Relaxed structures: Pnma CaZrO3(010) on I-42d MgSiAs2(100)

2 cells of CaZrO3(010) on 1 of MgSiAs2(100), with [100] along [010]; the film is strained by +2.4% and −4.3% in the plane and +0.8% along its normal. The learned potential PET-MAD placed the film on the substrate, for up to three pairs of terminations. DFT then relaxed up to 6 Å on each side of the interface, with the rest of the substrate held and the rest of the film rigid, and the same atoms of each slab alone.

The interface (32 As, 20 Ca, 16 Mg, 60 O, 16 Si and 20 Zr atoms), relaxed in r2SCAN+rVV10:
164
Lattice="5.9008 0 0 0 10.6697 0 0 0 57.6" pbc="T T F"
Si 5.177 6.379 7.222
As 2.056 1.557 8.705
As 5.108 4.639 8.715
Mg 0.408 10.383 8.823
As 0.957 6.448 8.932
As 4.189 9.03 9.007
Si 2.952 0.053 10.258
Mg 0.185 2.61 10.254
Mg 3.007 5.276 10.255
Si 5.774 7.956 10.445
As 1.447 9.343 11.562
As 4.251 1.348 11.781
As 4.557 6.618 11.897
As 1.49 4.01 12.017
Mg 0 0 13.292
Si 2.95 2.667 13.292
Si 0 5.335 13.292
Mg 2.95 8.002 13.292
As 4.426 4.001 14.554
As 1.688 1.334 14.767
As 1.262 6.669 14.767
As 4.426 9.336 14.98
Si 2.95 0 16.242
Mg 0 2.667 16.242
Mg 2.95 5.335 16.242
Si 0 8.002 16.242
As 1.475 9.336 17.504
As 4.213 1.334 17.717
As 4.638 6.669 17.717
As 1.475 4.001 17.93
Mg 0 0 19.192
Si 2.95 2.667 19.192
Si 0 5.335 19.192
Mg 2.95 8.002 19.192
As 4.426 4.001 20.455
As 1.688 1.334 20.668
As 1.262 6.669 20.668
As 4.426 9.336 20.88
Si 2.95 0 22.143
Mg 0 2.667 22.143
Mg 2.95 5.335 22.143
Si 0 8.002 22.143
As 1.475 9.336 23.405
As 4.213 1.334 23.618
As 4.638 6.669 23.618
As 1.475 4.001 23.831
Mg 0 0 25.093
Si 2.95 2.667 25.093
Si 0 5.335 25.093
Mg 2.95 8.002 25.093
As 4.445 3.976 26.344
As 1.712 1.318 26.596
As 1.181 6.769 26.556
As 4.433 9.301 26.767
Mg 3.026 5.514 27.85
Mg 0.082 2.717 28.043
Si 2.939 10.561 28.029
Si 5.806 8.002 28.168
As 1.411 9.384 29.406
As 4.38 1.137 29.491
As 4.686 6.47 29.538
As 1.433 4.358 29.593
Si 3.147 2.966 30.131
Mg 2.222 7.02 30.816
O 3.505 3.126 31.732
O 0.748 7.689 32.047
O 3.406 8.403 32.067
O 0.593 2.346 32.189
Zr 4.743 6.915 32.285
Zr 1.68 9.538 32.314
Zr 4.702 1.399 32.383
Zr 1.51 4.091 32.405
O 2.919 5.749 32.538
O 2.937 0.407 32.856
O 5.855 5.198 32.907
O 5.819 10.465 32.886
Ca 1.39 6.776 34.246
Ca 1.33 1.391 34.341
O 4.8 2.082 34.322
O 2.007 3.596 34.327
Ca 4.255 4.325 34.313
O 4.91 7.384 34.327
O 1.881 8.995 34.341
Ca 4.219 9.558 34.357
O 2.871 5.827 35.828
O 2.836 0.508 35.917
O 5.802 5.164 35.897
O 5.776 10.52 35.9
Zr 4.622 1.511 36.349
Zr 4.66 6.838 36.343
Zr 1.668 9.517 36.35
Zr 1.694 4.189 36.355
O 0.522 2.521 36.785
O 3.461 3.174 36.839
O 0.512 7.855 36.839
O 3.463 8.492 36.783
O 4.38 0.943 38.356
Ca 2.051 1.615 38.356
Ca 5.007 4.083 38.354
O 1.442 4.754 38.356
O 4.38 6.278 38.356
Ca 2.051 6.949 38.356
Ca 5.007 9.417 38.354
O 1.442 10.088 38.356
O 0.517 2.536 39.902
O 3.466 3.17 39.907
O 0.517 7.871 39.902
O 3.466 8.505 39.907
Zr 4.643 1.521 40.372
Zr 1.69 4.189 40.373
Zr 4.643 6.856 40.372
Zr 1.69 9.524 40.373
O 2.866 0.505 40.843
O 5.816 5.205 40.838
O 2.866 5.84 40.843
O 5.816 10.54 40.838
Ca 1.333 1.428 42.389
O 4.903 2.098 42.388
O 1.937 3.625 42.388
Ca 4.274 4.292 42.387
Ca 1.333 6.763 42.389
O 4.903 7.433 42.388
O 1.937 8.959 42.388
Ca 4.274 9.627 42.387
O 2.865 0.504 43.935
O 5.815 5.205 43.939
O 2.865 5.839 43.935
O 5.815 10.54 43.939
Zr 4.641 1.519 44.405
Zr 1.691 4.189 44.404
Zr 4.641 6.854 44.405
Zr 1.691 9.523 44.404
O 0.514 2.537 44.876
O 3.465 3.17 44.873
O 0.514 7.872 44.876
O 3.465 8.504 44.873
O 4.385 0.949 46.402
Ca 2.07 1.616 46.405
Ca 5.019 4.094 46.402
O 1.435 4.761 46.403
O 4.385 6.284 46.402
Ca 2.07 6.951 46.405
Ca 5.019 9.428 46.402
O 1.435 10.096 46.403
O 0.587 2.483 48.014
O 3.539 3.229 48.016
O 0.587 7.818 48.014
O 3.539 8.563 48.016
Zr 4.63 1.506 48.454
Zr 1.678 4.205 48.454
Zr 4.63 6.84 48.454
Zr 1.678 9.54 48.454
O 2.838 0.552 48.898
O 5.788 5.158 48.894
O 2.838 5.887 48.898
O 5.788 10.493 48.894
Ca 4.21 4.115 50.248
Ca 4.21 9.45 50.248
Ca 1.259 1.595 50.253
Ca 1.259 6.93 50.253
O 4.941 2.034 50.403
O 1.992 3.675 50.403
O 4.941 7.369 50.403
O 1.992 9.01 50.403

The strained slab of Pnma CaZrO3(010) alone (20 Ca, 60 O and 20 Zr atoms), relaxed in r2SCAN+rVV10:
100
Lattice="5.9008 0 0 0 10.6697 0 0 0 32" pbc="T T F"
O 0.52 2.506 6.754
O 3.471 3.182 6.758
O 0.52 7.84 6.758
O 3.471 8.516 6.755
Zr 4.609 1.638 7.234
Zr 1.658 4.048 7.233
Zr 4.608 6.972 7.233
Zr 1.659 9.384 7.233
O 2.979 0.403 7.625
O 0.027 5.283 7.625
O 2.978 5.738 7.624
O 0.028 10.618 7.625
Ca 1.345 1.335 9.062
Ca 4.296 4.351 9.061
Ca 1.345 6.671 9.06
Ca 4.297 9.686 9.062
O 4.863 2.115 9.162
O 1.912 3.57 9.161
O 4.862 7.45 9.161
O 1.913 8.905 9.161
O 2.864 0.481 10.688
O 5.814 5.205 10.693
O 2.863 5.816 10.688
O 5.815 10.541 10.692
Zr 4.639 1.51 11.188
Zr 1.69 4.176 11.187
Zr 4.638 6.845 11.188
Zr 1.691 9.511 11.187
O 0.484 2.545 11.677
O 3.436 3.142 11.676
O 0.483 7.88 11.677
O 3.436 8.477 11.676
O 4.373 0.938 13.186
Ca 2.044 1.609 13.186
Ca 5 4.077 13.184
O 1.435 4.748 13.185
O 4.373 6.273 13.186
Ca 2.044 6.944 13.186
Ca 5 9.412 13.184
O 1.435 10.083 13.185
O 0.51 2.531 14.732
O 3.459 3.165 14.737
O 0.51 7.866 14.732
O 3.459 8.5 14.737
Zr 4.636 1.516 15.202
Zr 1.683 4.184 15.202
Zr 4.636 6.851 15.202
Zr 1.683 9.519 15.202
O 2.859 0.5 15.673
O 5.809 5.2 15.668
O 2.859 5.835 15.673
O 5.809 10.535 15.668
Ca 1.325 1.423 17.218
O 4.896 2.093 17.218
O 1.929 3.619 17.218
Ca 4.267 4.287 17.217
Ca 1.325 6.758 17.218
O 4.896 7.427 17.218
O 1.929 8.954 17.218
Ca 4.267 9.622 17.217
O 2.858 0.499 18.765
O 5.808 5.199 18.769
O 2.858 5.834 18.765
O 5.808 10.534 18.769
Zr 4.634 1.514 19.235
Zr 1.684 4.183 19.234
Zr 4.634 6.849 19.235
Zr 1.684 9.518 19.234
O 0.507 2.532 19.706
O 3.458 3.164 19.703
O 0.507 7.867 19.706
O 3.458 8.499 19.703
O 4.378 0.944 21.232
Ca 2.063 1.611 21.235
Ca 5.013 4.088 21.232
O 1.428 4.756 21.233
O 4.378 6.279 21.232
Ca 2.063 6.946 21.235
Ca 5.013 9.423 21.232
O 1.428 10.091 21.233
O 0.58 2.478 22.844
O 3.532 3.223 22.846
O 0.58 7.812 22.844
O 3.532 8.558 22.846
Zr 4.623 1.5 23.284
Zr 1.671 4.2 23.284
Zr 4.623 6.835 23.284
Zr 1.671 9.534 23.284
O 2.831 0.547 23.728
O 5.781 5.152 23.724
O 2.831 5.882 23.728
O 5.781 10.487 23.724
Ca 1.252 1.589 25.083
Ca 4.202 4.11 25.078
Ca 1.252 6.924 25.083
Ca 4.202 9.445 25.078
O 4.934 2.029 25.233
O 1.985 3.67 25.233
O 4.934 7.364 25.233
O 1.985 9.005 25.233

The interface (32 As, 20 Ca, 16 Mg, 60 O, 16 Si and 20 Zr atoms), relaxed in r2SCAN+rVV10:
164
Lattice="5.9008 0 0 0 10.6697 0 0 0 57.6" pbc="T T F"
Si 5.177 6.379 7.079
As 2.056 1.557 8.562
As 5.108 4.639 8.571
Mg 0.408 10.383 8.679
As 0.957 6.448 8.789
As 4.189 9.03 8.864
Si 2.952 0.053 10.114
Mg 0.185 2.61 10.111
Mg 3.007 5.276 10.111
Si 5.774 7.956 10.302
As 1.447 9.343 11.418
As 4.251 1.348 11.638
As 4.557 6.618 11.753
As 1.49 4.01 11.874
Mg 0 0 13.148
Si 2.95 2.667 13.148
Si 0 5.335 13.148
Mg 2.95 8.002 13.148
As 4.426 4.001 14.41
As 1.688 1.334 14.623
As 1.262 6.669 14.623
As 4.426 9.336 14.836
Si 2.95 0 16.098
Mg 0 2.667 16.098
Mg 2.95 5.335 16.098
Si 0 8.002 16.098
As 1.475 9.336 17.361
As 4.213 1.334 17.573
As 4.638 6.669 17.573
As 1.475 4.001 17.786
Mg 0 0 19.049
Si 2.95 2.667 19.049
Si 0 5.335 19.049
Mg 2.95 8.002 19.049
As 4.426 4.001 20.311
As 1.688 1.334 20.524
As 1.262 6.669 20.524
As 4.426 9.336 20.737
Si 2.95 0 21.999
Mg 0 2.667 21.999
Mg 2.95 5.335 21.999
Si 0 8.002 21.999
As 1.475 9.336 23.262
As 4.213 1.334 23.474
As 4.638 6.669 23.474
As 1.475 4.001 23.687
Mg 0 0 24.95
Si 2.95 2.667 24.95
Si 0 5.335 24.95
Mg 2.95 8.002 24.95
As 4.447 3.968 26.246
As 1.66 1.378 26.415
As 1.247 6.697 26.399
As 4.41 9.314 26.599
Mg 3.021 5.467 27.846
Si 2.897 10.648 27.802
Si 5.837 7.942 27.914
Mg 0.087 2.693 28.017
As 1.254 9.547 29.117
As 4.815 6.499 29.407
As 4.284 0.971 29.461
As 1.536 4.232 29.68
Mg 3.374 8.479 30.053
Si 3.071 2.745 30.307
O 3.653 2.835 31.846
Ca 3.032 6.008 31.942
O 3.673 8.463 31.984
Ca 0.144 8.817 31.99
O 0.871 1.247 32.127
Ca 0.136 3.345 32.112
Ca 3.012 0.493 32.239
O 0.974 6.832 32.194
O 4.665 5.02 33.354
O 1.715 4.404 33.465
O 1.642 9.691 33.635
O 4.605 10.418 33.692
Zr 0.499 0.726 34.017
Zr 0.533 6.087 33.953
Zr 3.453 3.467 34.075
Zr 3.451 8.674 34.058
O 5.266 2.456 34.411
O 2.365 1.758 34.47
O 5.218 7.685 34.511
O 2.344 7.032 34.59
Ca 3.843 0.816 36.033
O 3.222 4.011 36.018
Ca 0.886 8.646 36.035
O 0.283 0.196 36.078
Ca 0.866 3.306 36.06
O 0.257 5.482 36.057
Ca 3.879 6.214 36.113
O 3.214 9.313 36.06
O 2.295 1.765 37.593
O 5.245 2.399 37.598
O 2.295 7.1 37.593
O 5.245 7.734 37.598
Zr 0.52 0.75 38.063
Zr 3.468 3.418 38.064
Zr 0.52 6.085 38.063
Zr 3.468 8.753 38.064
O 1.694 4.434 38.53
O 4.644 5.069 38.534
O 1.694 9.769 38.53
O 4.644 10.404 38.534
Ca 3.111 0.657 40.08
O 0.78 1.327 40.08
O 3.715 2.853 40.08
Ca 0.152 3.521 40.078
Ca 3.111 5.992 40.08
O 0.78 6.661 40.08
O 3.715 8.188 40.08
Ca 0.152 8.856 40.078
O 1.693 4.433 41.63
O 4.644 5.068 41.626
O 1.693 9.768 41.63
O 4.644 10.403 41.626
Zr 0.519 0.748 42.096
Zr 3.469 3.417 42.096
Zr 0.519 6.083 42.096
Zr 3.469 8.752 42.096
O 2.292 1.766 42.568
O 5.243 2.398 42.564
O 2.292 7.101 42.568
O 5.243 7.733 42.564
O 0.258 0.172 44.113
Ca 3.829 0.843 44.113
Ca 0.885 3.311 44.111
O 3.221 3.982 44.112
O 0.258 5.507 44.113
Ca 3.829 6.178 44.113
Ca 0.885 8.646 44.111
O 3.221 9.317 44.112
O 2.295 1.765 45.659
O 5.245 2.399 45.664
O 2.295 7.1 45.659
O 5.245 7.734 45.664
Zr 0.528 0.745 46.118
Zr 3.48 3.416 46.12
Zr 0.528 6.08 46.118
Zr 3.48 8.751 46.12
O 1.706 4.44 46.61
O 4.656 5.058 46.613
O 1.706 9.775 46.61
O 4.656 10.393 46.613
O 0.76 1.349 48.141
O 3.708 2.811 48.141
O 0.76 6.684 48.141
O 3.708 8.146 48.141
Ca 3.132 0.583 48.232
Ca 0.182 3.578 48.229
Ca 3.132 5.918 48.232
Ca 0.182 8.913 48.229
O 1.811 4.513 49.68
O 4.762 4.978 49.68
O 1.811 9.847 49.68
O 4.762 10.313 49.68
Zr 0.496 0.871 50.07
Zr 3.447 3.287 50.07
Zr 0.496 6.206 50.07
Zr 3.447 8.622 50.07
O 2.314 1.735 50.533
O 5.265 2.422 50.536
O 2.314 7.07 50.533
O 5.265 7.757 50.536

The strained slab of Pnma CaZrO3(010) alone (20 Ca, 60 O and 20 Zr atoms), relaxed in r2SCAN+rVV10:
100
Lattice="5.9008 0 0 0 10.6697 0 0 0 32" pbc="T T F"
O 0.815 1.255 6.767
O 3.767 2.88 6.767
O 0.817 6.601 6.767
O 3.765 8.23 6.767
Ca 3.029 0.805 6.918
Ca 0.078 3.334 6.916
Ca 3.03 6.151 6.917
Ca 0.079 8.677 6.918
O 1.657 4.376 8.264
O 4.609 5.104 8.262
O 1.654 9.709 8.276
O 4.605 10.443 8.275
Zr 0.499 0.727 8.715
Zr 3.449 3.421 8.711
Zr 0.499 6.06 8.71
Zr 3.45 8.757 8.716
O 2.36 1.701 9.155
O 5.313 2.449 9.156
O 2.363 7.033 9.153
O 5.311 7.781 9.155
O 0.262 0.169 10.759
Ca 3.843 0.839 10.765
Ca 0.893 3.311 10.767
O 3.213 3.98 10.756
O 0.262 5.505 10.756
Ca 3.843 6.173 10.766
Ca 0.891 8.645 10.765
O 3.213 9.314 10.758
O 2.291 1.756 12.293
O 5.24 2.39 12.298
O 2.291 7.091 12.293
O 5.24 7.725 12.298
Zr 0.516 0.741 12.763
Zr 3.464 3.409 12.763
Zr 0.516 6.076 12.763
Zr 3.464 8.744 12.763
O 1.69 4.425 13.229
O 4.64 5.06 13.234
O 1.69 9.76 13.229
O 4.64 10.395 13.234
Ca 3.107 0.648 14.779
O 0.776 1.317 14.779
O 3.711 2.844 14.779
Ca 0.148 3.512 14.778
Ca 3.107 5.983 14.779
O 0.776 6.652 14.779
O 3.711 8.179 14.779
Ca 0.148 8.847 14.778
O 1.688 4.424 16.33
O 4.639 5.059 16.326
O 1.688 9.759 16.33
O 4.639 10.394 16.326
Zr 0.515 0.739 16.796
Zr 3.465 3.408 16.795
Zr 0.515 6.074 16.796
Zr 3.465 8.743 16.795
O 2.288 1.757 17.267
O 5.239 2.389 17.264
O 2.288 7.092 17.267
O 5.239 7.724 17.264
O 0.254 0.163 18.812
Ca 3.825 0.834 18.812
Ca 0.881 3.302 18.811
O 3.216 3.973 18.812
O 0.254 5.498 18.812
Ca 3.825 6.169 18.812
Ca 0.881 8.637 18.811
O 3.216 9.308 18.812
O 2.291 1.756 20.358
O 5.24 2.39 20.363
O 2.291 7.091 20.358
O 5.24 7.725 20.363
Zr 0.524 0.736 20.817
Zr 3.476 3.407 20.819
Zr 0.524 6.071 20.817
Zr 3.476 8.742 20.819
O 1.702 4.431 21.31
O 4.652 5.049 21.313
O 1.702 9.766 21.31
O 4.652 10.384 21.313
O 0.756 1.341 22.841
O 3.704 2.802 22.841
O 0.756 6.675 22.841
O 3.704 8.137 22.841
Ca 3.128 0.574 22.931
Ca 0.177 3.569 22.928
Ca 3.128 5.909 22.931
Ca 0.177 8.904 22.928
O 1.807 4.503 24.379
O 4.758 4.969 24.379
O 1.807 9.838 24.379
O 4.758 10.304 24.379
Zr 0.492 0.862 24.77
Zr 3.443 3.278 24.769
Zr 0.492 6.197 24.77
Zr 3.443 8.613 24.769
O 2.31 1.726 25.232
O 5.261 2.413 25.235
O 2.31 7.061 25.232
O 5.261 7.748 25.235

The interface (32 As, 20 Ca, 16 Mg, 60 O, 16 Si and 20 Zr atoms), relaxed in r2SCAN+rVV10:
164
Lattice="5.9008 0 0 0 10.6697 0 0 0 57.6" pbc="T T F"
As 1.778 7.578 7.24
As 3.775 9.164 7.493
Si 5.88 8.213 8.807
Si 2.552 0.045 8.863
Mg 2.563 5.86 9
Mg 0.601 1.802 9.181
As 4.724 6.591 10.149
As 4.123 1.326 10.152
As 1.462 3.968 10.437
As 1.255 9.426 10.372
Si 2.983 2.676 11.725
Si 5.893 5.321 11.743
Mg 2.996 7.977 11.729
Mg 5.717 0.164 11.894
As 4.426 4.001 13.017
As 1.688 1.334 13.23
As 1.262 6.669 13.23
As 4.426 9.336 13.443
Si 2.95 0 14.705
Mg 0 2.667 14.705
Mg 2.95 5.335 14.705
Si 0 8.002 14.705
As 1.475 9.336 15.968
As 4.213 1.334 16.18
As 4.638 6.669 16.18
As 1.475 4.001 16.393
Mg 0 0 17.656
Si 2.95 2.667 17.656
Si 0 5.335 17.656
Mg 2.95 8.002 17.656
As 4.426 4.001 18.918
As 1.688 1.334 19.131
As 1.262 6.669 19.131
As 4.426 9.336 19.343
Si 2.95 0 20.606
Mg 0 2.667 20.606
Mg 2.95 5.335 20.606
Si 0 8.002 20.606
As 1.475 9.336 21.868
As 4.213 1.334 22.081
As 4.638 6.669 22.081
As 1.475 4.001 22.294
Mg 0 0 23.556
Si 2.95 2.667 23.556
Si 0 5.335 23.556
Mg 2.95 8.002 23.556
As 4.426 4.001 24.819
As 1.688 1.334 25.032
As 1.262 6.669 25.032
As 4.409 9.358 25.24
Mg 5.742 2.439 26.366
Mg 3.099 5.517 26.454
Si 5.896 8.079 26.525
Si 2.898 10.583 26.561
As 1.378 3.992 27.598
As 4.236 1.172 28.002
As 1.519 9.198 27.97
As 4.67 6.877 28.104
Si 3.025 2.956 28.89
Si 0.316 5.413 29.156
Mg 0.005 0.041 29.652
Mg 2.504 6.958 29.709
As 4.363 4.322 30.197
As 1.587 2.142 30.5
O 5.611 10.315 31.635
O 2.698 7.287 31.707
Ca 5.046 7.623 31.772
O 2.717 1.397 31.873
Ca 1.97 4.856 31.913
Ca 4.957 2.091 32.018
Ca 2.064 9.922 31.999
O 5.822 5.685 32.177
O 0.615 3.132 33.433
O 3.56 3.798 33.382
O 0.616 8.424 33.448
O 3.55 9.166 33.53
Zr 2.398 2.178 33.877
Zr 5.36 4.836 33.862
Zr 2.423 7.43 33.897
Zr 5.369 10.078 33.852
O 1.256 0.448 34.225
O 4.25 1.149 34.216
O 1.314 5.793 34.445
O 4.147 6.441 34.421
Ca 2.794 10.237 35.849
Ca 5.727 2.029 35.869
O 2.19 2.657 35.869
O 5.127 4.209 35.922
Ca 2.821 4.893 35.93
Ca 5.761 7.36 35.898
O 2.167 8.068 35.887
O 5.147 9.59 35.863
O 1.257 0.478 37.43
O 4.206 1.113 37.434
O 1.257 5.813 37.43
O 4.206 6.447 37.434
Zr 2.43 2.131 37.9
Zr 5.383 4.798 37.899
Zr 2.43 7.466 37.9
Zr 5.383 10.133 37.899
O 0.656 3.148 38.366
O 3.606 3.782 38.37
O 0.656 8.482 38.366
O 3.606 9.117 38.37
O 5.643 0.04 39.916
O 2.677 1.567 39.916
Ca 5.014 2.234 39.915
Ca 2.073 4.705 39.916
O 5.643 5.375 39.916
O 2.677 6.902 39.916
Ca 5.014 7.569 39.915
Ca 2.073 10.04 39.916
O 0.654 3.147 41.467
O 3.606 3.781 41.462
O 0.654 8.482 41.467
O 3.606 9.116 41.462
Zr 2.431 2.131 41.932
Zr 5.381 4.796 41.933
Zr 2.431 7.466 41.932
Zr 5.381 10.131 41.933
O 1.254 0.48 42.404
O 4.205 1.112 42.4
O 1.254 5.815 42.404
O 4.205 6.447 42.4
Ca 5.747 2.025 43.947
O 2.182 2.696 43.949
O 5.121 4.22 43.949
Ca 2.791 4.892 43.949
Ca 5.747 7.36 43.947
O 2.182 8.031 43.949
O 5.121 9.555 43.949
Ca 2.791 10.227 43.949
O 1.257 0.478 45.495
O 4.206 1.113 45.5
O 1.257 5.813 45.495
O 4.206 6.447 45.5
Zr 2.442 2.129 45.956
Zr 5.391 4.794 45.954
Zr 2.442 7.464 45.956
Zr 5.391 10.128 45.954
O 0.668 3.154 46.446
O 3.618 3.771 46.449
O 0.668 8.489 46.446
O 3.618 9.106 46.449
O 5.623 0.063 47.977
O 2.67 1.525 47.978
O 5.623 5.398 47.977
O 2.67 6.859 47.978
Ca 5.044 2.292 48.065
Ca 2.094 4.631 48.068
Ca 5.044 7.627 48.065
Ca 2.094 9.966 48.068
O 0.773 3.226 49.516
O 3.724 3.692 49.516
O 0.773 8.561 49.516
O 3.724 9.027 49.516
Zr 2.409 2.001 49.906
Zr 5.359 4.92 49.906
Zr 2.409 7.336 49.906
Zr 5.359 10.255 49.906
O 1.276 0.448 50.369
O 4.226 1.136 50.372
O 1.276 5.783 50.369
O 4.226 6.47 50.372
